Relaxed surfaces of Tl2TiO3 (Pnma)

Miller indices refer to the conventional cell with roughly a = 12.6 Å, b = 3.8 Å, c = 9.7 Å. A slab's termination, or an adsorbate's site, needn't be the most stable one. Unless it was free, the lattice is the bulk crystal's, which may come from another functional.

A (101) slab (24 O, 8 Ti and 16 Tl atoms), relaxed in r2SCAN:
48
Lattice="3.7943 0 0 0 15.8946 0 0 0 29.5186" pbc="T T F"
Tl 0.949 11.52 7.273
Tl 0.949 4.253 7.434
O 2.846 12.616 8.255
O 2.846 5.315 8.473
Tl 2.846 0.75 9.017
Tl 2.846 8.761 9.637
Ti 2.846 12.909 10.017
Ti 2.846 5.152 10.251
O 0.949 12.522 10.322
O 0.949 4.698 10.434
O 2.846 14.665 10.434
O 0.949 1.352 10.583
O 2.846 6.773 11.048
O 2.846 3.388 11.231
O 0.949 9.357 11.237
Ti 0.949 2.935 11.433
O 2.846 11.491 11.457
Ti 0.949 11.082 11.735
Tl 0.949 15.229 12.007
Tl 0.949 7.301 12.627
O 0.949 2.76 13.222
O 0.949 11.304 13.529
Tl 2.846 4.241 14.093
Tl 2.846 12.79 14.314
Tl 0.949 1.173 15.204
Tl 0.949 9.722 15.426
O 2.846 2.66 15.99
O 2.846 11.203 16.296
Tl 2.846 6.662 16.892
Tl 2.846 14.629 17.512
Ti 2.846 2.881 17.783
O 0.949 2.472 18.062
Ti 2.846 11.028 18.086
O 2.846 4.606 18.281
O 0.949 10.575 18.288
O 0.949 7.19 18.47
O 2.846 12.612 18.936
O 2.846 9.265 19.084
O 0.949 15.193 19.085
O 2.846 1.441 19.197
Ti 0.949 8.811 19.268
Ti 0.949 1.054 19.501
Tl 0.949 5.202 19.882
Tl 0.949 13.213 20.501
O 0.949 8.648 21.046
O 0.949 1.347 21.263
Tl 2.846 9.711 22.084
Tl 2.846 2.443 22.246

A (001) slab (24 O, 8 Ti and 16 Tl atoms), relaxed in r2SCAN:
48
Lattice="3.7943 0 0 0 12.5588 0 0 0 36.3394" pbc="T T F"
Tl 0.949 3.37 8.523
Tl 2.846 9.776 8.71
O 2.846 2.075 9.214
O 0.949 9.753 10.192
Ti 2.846 1.129 10.737
O 0.949 0.664 10.864
O 2.846 11.653 10.865
Ti 0.949 11.24 11.212
O 2.846 2.269 12.125
Tl 2.846 4.728 12.086
Tl 0.949 8.192 12.873
O 0.949 10.705 12.916
Tl 0.949 1.857 13.729
O 0.949 4.334 13.656
Tl 2.846 11.149 14.526
O 2.846 8.681 14.591
Ti 0.949 5.066 15.316
O 2.846 5.577 15.31
Ti 2.846 7.501 15.923
O 0.949 6.978 15.986
O 0.949 3.798 16.575
Tl 0.949 1.268 17.312
O 2.846 8.315 17.555
Tl 2.846 10.676 18.15
Tl 2.846 4.397 18.19
O 2.846 2.036 18.784
Tl 0.949 7.547 19.028
O 0.949 10.078 19.764
O 0.949 0.699 20.354
Ti 2.846 1.222 20.416
Ti 0.949 11.346 21.023
O 2.846 11.856 21.03
O 2.846 2.401 21.748
Tl 2.846 4.869 21.813
Tl 0.949 8.136 22.61
O 0.949 10.614 22.683
O 0.949 4.426 23.423
Tl 0.949 1.913 23.467
O 2.846 8.548 24.215
Tl 2.846 11.007 24.254
Ti 0.949 4.96 25.127
O 2.846 5.374 25.474
O 0.949 6.944 25.475
Ti 2.846 7.408 25.603
O 0.949 3.474 26.148
O 2.846 8.354 27.125
Tl 2.846 3.497 27.629
Tl 0.949 9.649 27.817

A (102) slab (36 O, 12 Ti and 24 Tl atoms), relaxed in r2SCAN with the first 48 atoms held:
72
Lattice="3.7943 0 0 0 26.9409 0 0 0 32.8793" pbc="T T F"
Tl 0.949 6.97 11.892
O 0.949 23.829 12.192
Tl 0.949 21.483 12.778
O 2.846 8.137 13.054
Ti 2.846 0.683 13.242
O 2.846 25.596 13.264
O 0.949 0.205 13.453
Ti 0.949 25.119 13.476
O 0.949 17.664 13.664
Tl 2.846 4.319 13.94
O 2.846 1.973 14.526
Tl 0.949 15.537 14.813
Tl 2.846 18.832 14.826
Ti 2.846 8.05 14.872
O 0.949 7.555 15.038
Tl 2.846 12.198 15.088
O 0.949 24.401 15.104
O 2.846 9.678 15.59
O 0.949 4.415 15.669
Tl 0.949 1.894 16.171
O 2.846 6.538 16.222
O 2.846 16.632 16.155
Ti 0.949 6.043 16.388
Tl 0.949 22.202 16.433
Tl 2.846 25.497 16.446
O 0.949 12.12 16.734
Tl 0.949 9.774 17.32
O 2.846 23.369 17.595
O 2.846 13.887 17.806
Ti 2.846 15.914 17.784
Ti 0.949 13.41 18.017
O 0.949 15.437 17.995
O 0.949 5.956 18.206
Tl 2.846 19.551 18.481
O 2.846 17.205 19.067
Tl 0.949 3.828 19.355
Tl 2.846 7.123 19.368
Ti 2.846 23.282 19.413
Tl 2.846 0.489 19.63
O 0.949 12.692 19.646
O 0.949 22.787 19.579
O 2.846 24.91 20.132
O 0.949 19.647 20.211
O 2.846 4.923 20.697
Tl 0.949 17.126 20.713
O 2.846 21.77 20.763
Ti 0.949 21.275 20.929
Tl 2.846 13.788 20.988
Tl 0.949 18.705 7.602
O 2.846 19.785 8.582
Tl 0.949 0.874 10.218
Ti 2.846 19.794 10.368
O 0.949 19.304 10.542
Tl 2.846 23.846 10.53
O 2.846 21.439 11.09
O 0.949 16.094 11.224
Tl 2.846 14.601 11.326
O 2.846 1.4 11.611
O 2.846 18.249 11.697
Ti 0.949 17.767 11.849
O 0.949 0.43 21.268
Tl 0.949 25.025 21.903
Ti 2.846 4.167 22.311
O 0.949 3.676 22.378
Ti 0.949 1.671 22.591
O 2.846 2.144 22.562
O 0.949 21.235 22.722
O 2.846 5.413 23.612
Tl 2.846 22.122 23.877
Tl 0.949 6.817 23.981
O 0.949 0.878 24.19
Tl 2.846 1.561 25.507

A (201) slab (24 O, 8 Ti and 16 Tl atoms), relaxed in r2SCAN with the first 24 atoms held:
48
Lattice="3.7943 0 0 0 23.1816 0 0 0 28.6081" pbc="T T F"
Tl 2.846 13.424 12.141
Ti 2.846 18.015 12.138
O 2.846 19.813 12.418
Tl 0.949 7.315 12.628
O 0.949 17.753 12.589
O 2.846 8.942 12.882
O 0.949 2.017 13.055
Tl 2.846 3.644 13.309
O 2.846 16.388 13.347
O 0.949 14.327 13.519
Ti 0.949 16.126 13.799
Tl 0.949 20.717 13.795
O 2.846 11.68 14.029
Ti 2.846 9.94 14.404
O 0.949 9.637 14.829
Tl 0.949 0.971 15.235
Tl 0.949 12.774 15.372
O 0.949 16.502 15.538
O 2.846 2.645 15.676
Tl 2.846 6.374 15.843
Tl 2.846 18.177 15.98
O 2.846 9.511 16.385
Ti 0.949 9.208 16.811
O 0.949 7.468 17.186
Tl 0.949 0.013 7.216
O 2.846 1.376 7.756
Ti 2.846 2.077 9.4
O 2.846 3.871 9.437
Tl 0.949 5.33 9.37
Tl 0.949 16.377 9.589
O 0.949 1.696 9.748
O 2.846 17.638 10.399
Tl 2.846 21.341 10.527
O 2.846 1.113 11.174
Ti 0.949 0.946 11.597
O 0.949 22.36 11.96
Ti 2.846 3.106 17.415
O 2.846 4.895 17.711
O 0.949 2.814 17.774
Tl 2.846 21.861 17.937
O 0.949 10.212 18.29
Tl 2.846 11.628 18.678
O 2.846 1.683 18.815
O 0.949 22.834 19
Tl 0.949 5.91 19.077
Ti 0.949 1.435 19.237
O 0.949 1.983 20.942
Tl 2.846 2.901 22.07
